Relaxed structures: P63/mmc V2AlC(10-10) on P42/mnm GeO2(110)

1 cell of V2AlC(10-10) on 2 of GeO2(110), with [1-210] along [001]; the film is strained by −0.1% and −5.0% in the plane and +2.1% along its normal. The learned potential PET-MAD placed the film on the substrate, for up to three pairs of terminations. DFT then relaxed up to 6 Å on each side of the interface, with the rest of the substrate held and the rest of the film rigid, and the same atoms of each slab alone.

The interface (10 Al, 10 C, 24 Ge, 48 O and 20 V atoms), relaxed in r2SCAN+rVV10:
112
Lattice="2.8753 0 0 0 12.4438 0 0 0 46.08" pbc="T T F"
O 2.872 0.003 6.977
O 2.872 6.225 6.977
O 1.437 1.957 8.075
O 1.436 4.259 8.066
Ge 1.435 6.22 8.052
O 1.437 8.179 8.075
O 1.436 10.481 8.066
Ge 1.435 12.442 8.052
Ge 2.874 3.109 8.362
Ge 2.874 9.331 8.362
O 0 6.217 9.417
O 0 12.438 9.417
O 2.875 3.111 10.159
O 2.875 9.333 10.159
Ge 2.875 -0.001 11.29
O 1.437 1.223 11.343
O 1.438 4.997 11.348
Ge 2.875 6.221 11.29
O 1.437 7.445 11.343
O 1.438 11.219 11.348
Ge 1.437 3.11 11.398
Ge 1.437 9.332 11.398
O 0 3.111 12.555
O 0 9.333 12.555
O 0 0 13.246
O 0 6.222 13.246
Ge 1.438 0 14.456
O 1.438 1.901 14.456
Ge 0 3.111 14.456
O 1.438 4.321 14.456
Ge 1.438 6.222 14.456
O 1.438 8.123 14.456
Ge 0 9.333 14.456
O 1.438 10.543 14.456
O 0 0 15.666
O 0 6.222 15.666
O 0 3.111 16.357
O 0 9.333 16.357
Ge 0 0 17.567
O 1.438 1.21 17.567
Ge 1.438 3.111 17.567
O 1.438 5.012 17.567
Ge 0 6.222 17.567
O 1.438 7.432 17.567
Ge 1.438 9.333 17.567
O 1.438 11.234 17.567
O 0 3.111 18.777
O 0 9.333 18.777
O 0 0 19.468
O 0 6.222 19.468
O 1.438 10.569 20.62
Ge 1.438 12.436 20.634
O 1.438 1.876 20.684
Ge 0 3.111 20.657
O 1.438 4.295 20.651
Ge 1.438 6.213 20.701
O 1.438 8.141 20.714
Ge 0 9.354 20.7
O 0 6.113 21.905
O 0 12.423 21.888
O 0 3.112 22.552
O 0 9.611 22.585
O 1.438 7.581 23.37
Ge 2.875 0.011 23.699
Ge 1.438 3.148 23.76
Ge 0 6.494 23.845
Ge 1.438 9.373 23.834
O 1.437 1.205 23.883
O 1.438 5.029 24.014
O 1.437 11.302 24.106
O 0 3.066 24.96
O 0 9.127 24.998
Al 1.438 5.503 25.954
V 0 7.705 26.572
V 0 3.315 26.837
C 1.438 8.749 27.426
C 1.438 2.185 27.51
Al 0 5.497 28.329
V 0 9.694 28.398
V 0 1.241 28.473
V 1.438 3.423 29.243
V 1.438 7.549 29.161
Al 1.438 11.684 29.295
C 0 2.348 30.111
C 0 8.6 30.061
Al 1.437 5.495 30.869
V 1.438 9.663 30.944
V 1.438 1.28 30.974
V 2.875 7.522 31.749
V 0 3.452 31.764
Al 0 11.694 31.812
C 1.438 2.371 32.636
C 1.437 8.593 32.635
Al 0.001 5.482 33.422
V 0.002 1.291 33.504
V 0 9.673 33.502
V 1.438 3.482 34.284
V 1.439 7.482 34.285
Al 1.439 11.703 34.379
C 0.001 2.435 35.162
C 0.001 8.53 35.163
Al 1.441 5.481 35.882
V 1.44 1.351 36.046
V 1.439 9.611 36.048
V 0.003 3.555 36.816
V 0.002 7.404 36.814
Al 0.001 11.703 36.84
C 1.44 2.597 37.786
C 1.439 8.36 37.785
V 0.004 1.4 38.353
V 0.004 9.559 38.354
Al 1.438 11.699 39.184

The strained slab of P63/mmc V2AlC(10-10) alone (10 Al, 10 C and 20 V atoms), relaxed in r2SCAN+rVV10:
40
Lattice="2.8753 0 0 0 12.4438 0 0 0 26.88" pbc="T T F"
Al 1.437 5.486 6.711
V 2.875 3.43 7.668
V 2.875 7.542 7.668
C 1.437 2.218 8.233
C 1.437 8.754 8.232
V 2.875 1.262 9.204
Al 2.874 5.486 9.235
V 2.874 9.71 9.203
V 1.437 3.395 10.028
V 1.437 7.577 10.028
Al 1.437 11.708 10.078
C 2.874 2.32 10.894
C 2.874 8.653 10.893
Al 1.436 5.486 11.679
V 1.437 1.273 11.77
V 1.436 9.7 11.77
V 2.874 3.444 12.554
V 2.873 7.529 12.553
Al 2.874 11.709 12.634
C 1.437 2.375 13.44
C 1.435 8.597 13.438
Al 2.874 5.486 14.226
V 0 1.296 14.307
V 2.874 9.677 14.306
V 1.437 3.486 15.087
V 1.438 7.486 15.088
Al 1.437 11.707 15.182
C 2.875 2.439 15.966
C 2.874 8.534 15.966
Al 1.439 5.485 16.686
V 1.439 1.356 16.849
V 1.437 9.615 16.851
V 0.001 3.559 17.619
V 0.001 7.408 17.618
Al 0 11.708 17.644
C 1.439 2.602 18.589
C 1.438 8.364 18.589
V 0.003 1.404 19.157
V 0.002 9.563 19.157
Al 1.437 11.703 19.988
